Relaxed structures from a DFT study of the etch step (*N)2(*NH)Si(NH2) + HF(g) + NH3(g) → (*N)2SiF(NH2)···*NH2 + NH3(g) (HF adding across the Si-N back bond (to *NH), with NH3 as the proton's relay) on β-Si3N4(0001) with 6.0 NH2 and 6.0 NH per nm²

They can include metastable forms and reference structures, such as a clean host or a free molecule. Learned potentials proposed many of the starting structures, and made any amorphous part.

A slab (FH46N69Si45), relaxed in r2SCAN+rVV10 with the first 60 atoms held:
161
Lattice="13.1581 0 0 -6.5791 11.3953 0 0 0 25" pbc="T T F"
H 10.907 0.976 6
H 6.859 1.361 6
H 1.971 1.461 6
H 4.328 4.775 6
H 0.28 5.159 6
H 8.55 5.26 6
H -2.251 8.573 6
H 6.859 8.958 6
H 1.971 9.058 6
H 4.546 1.866 6.36
H -0.657 2.727 6.36
H 9.269 3.005 6.359
H -2.033 5.664 6.36
H 5.922 6.525 6.36
H 2.689 6.803 6.359
H 4.546 9.463 6.36
H -0.657 10.323 6.36
H -3.89 10.602 6.359
N 8.772 0 7.197
Si 10.487 0.212 7.197
Si 7.731 1.379 7.197
Si 1.52 2.207 7.197
N -0.203 2.392 7.197
N 4.609 2.426 7.197
N 8.752 2.779 7.197
N 2.193 3.798 7.197
Si 3.908 4.011 7.197
Si 1.152 5.177 7.197
Si 8.099 6.006 7.197
N -1.97 6.225 7.197
N 6.376 6.191 7.197
N 2.173 6.577 7.197
N -4.386 7.597 7.197
Si -2.672 7.809 7.197
Si 7.731 8.975 7.197
Si 1.52 9.804 7.197
N -0.203 9.989 7.197
N 4.609 10.023 7.197
N -4.406 10.375 7.197
N 4.386 0 8.649
N 10.985 1.02 8.649
N 1.97 1.372 8.649
N 6.783 1.406 8.649
Si 5.059 1.591 8.649
Si -1.152 2.42 8.649
Si 9.251 3.586 8.649
N -2.193 3.799 8.649
N 4.406 4.818 8.649
N 0.203 5.205 8.649
N 8.549 5.171 8.649
Si -1.52 5.389 8.649
Si 5.427 6.218 8.649
Si 2.672 7.384 8.649
N 4.386 7.597 8.649
N -2.173 8.617 8.649
N 1.97 8.969 8.649
N 6.782 9.003 8.649
Si 5.059 9.188 8.649
Si -1.152 10.017 8.649
Si -3.908 11.183 8.649
Si 10.503 0.193 10.107
Si 7.738 1.382 10.099
Si 1.518 2.193 10.139
N -0.221 2.406 10.109
N 4.62 2.414 10.09
N 8.753 2.788 10.09
N 2.191 3.79 10.118
Si 3.909 3.995 10.098
Si 1.159 5.177 10.096
Si 8.073 6.011 10.101
N -1.967 6.22 10.081
N 6.349 6.18 10.102
N 2.175 6.586 10.09
N 8.769 7.596 10.132
Si -2.669 7.803 10.099
Si 7.741 8.992 10.104
Si 1.508 9.799 10.104
N -0.213 9.989 10.091
N 4.628 10.007 10.101
N -4.39 10.384 10.087
N 2.203 11.392 10.139
Si 5.078 1.586 11.548
Si -1.228 2.45 11.504
Si 9.211 3.615 11.541
N 0.202 5.196 11.545
Si -1.513 5.407 11.535
Si -1.163 10.002 11.549
N 4.396 0.002 11.621
N 11.007 1.001 11.58
N 1.917 1.352 11.599
N 6.803 1.419 11.554
N 10.922 3.829 11.598
N 4.381 4.781 11.563
N 8.5 5.177 11.559
Si 5.398 6.177 11.568
Si 2.67 7.389 11.551
N 4.388 7.584 11.643
N -2.147 8.582 11.553
N 1.95 8.963 11.558
N 6.81 9.02 11.566
Si 5.091 9.166 11.558
Si -3.905 11.192 11.556
N 4.565 2.434 12.934
N 8.755 2.718 12.925
N -2.03 6.242 12.925
N 2.186 6.49 12.921
N -0.158 10.019 12.933
N 4.548 10.016 12.933
N -4.273 10.226 12.898
Si 10.476 0.184 13.027
Si 7.722 1.357 13.018
N -0.325 2.63 13.038
Si 3.798 3.962 12.996
Si 1.169 5.122 12.993
Si 8.093 6 13.029
N 6.398 6.201 12.958
Si -2.688 7.82 13.016
Si 7.755 8.966 13.026
Si 1.533 9.797 13.019
N 2.099 3.69 13.132
Si 1.393 1.959 13.193
N 8.77 7.572 13.199
N 2.192 11.392 13.186
H -0.43 3.587 13.407
F 0.458 0.523 13.54
H 4.126 1.781 13.581
H -2.435 5.605 13.607
H 2.944 6.435 13.602
H 6.062 6.89 13.63
H 4.136 9.38 13.615
H -3.558 10.243 13.618
H -0.505 10.684 13.621
H -0.919 2.093 13.698
H 9.427 2.84 13.672
N 6.731 1.308 14.428
N 4.235 4.882 14.403
N 0.133 5.11 14.385
N 8.646 5.144 14.438
N -2.207 8.682 14.439
N 6.741 8.911 14.426
N 2.091 8.955 14.42
N 11.026 0.993 14.472
H 6.033 2.028 14.547
H 5.214 5.091 14.54
H -0.491 5.889 14.535
H 1.794 7.998 14.543
H 6.124 9.703 14.538
H 8.205 4.253 14.621
H -1.22 8.864 14.553
N 2.246 1.608 14.662
H 11.884 0.619 14.859
H 2.054 0.761 15.171
H 10.336 1.127 15.196
H 2.717 2.313 15.201
H 0.556 4.777 15.239
H 7.184 1.055 15.293
H 3.783 4.623 15.267
H 8.624 5.721 15.269
H -2.621 8.337 15.294
H 7.252 8.733 15.28
H 2.05 9.476 15.283
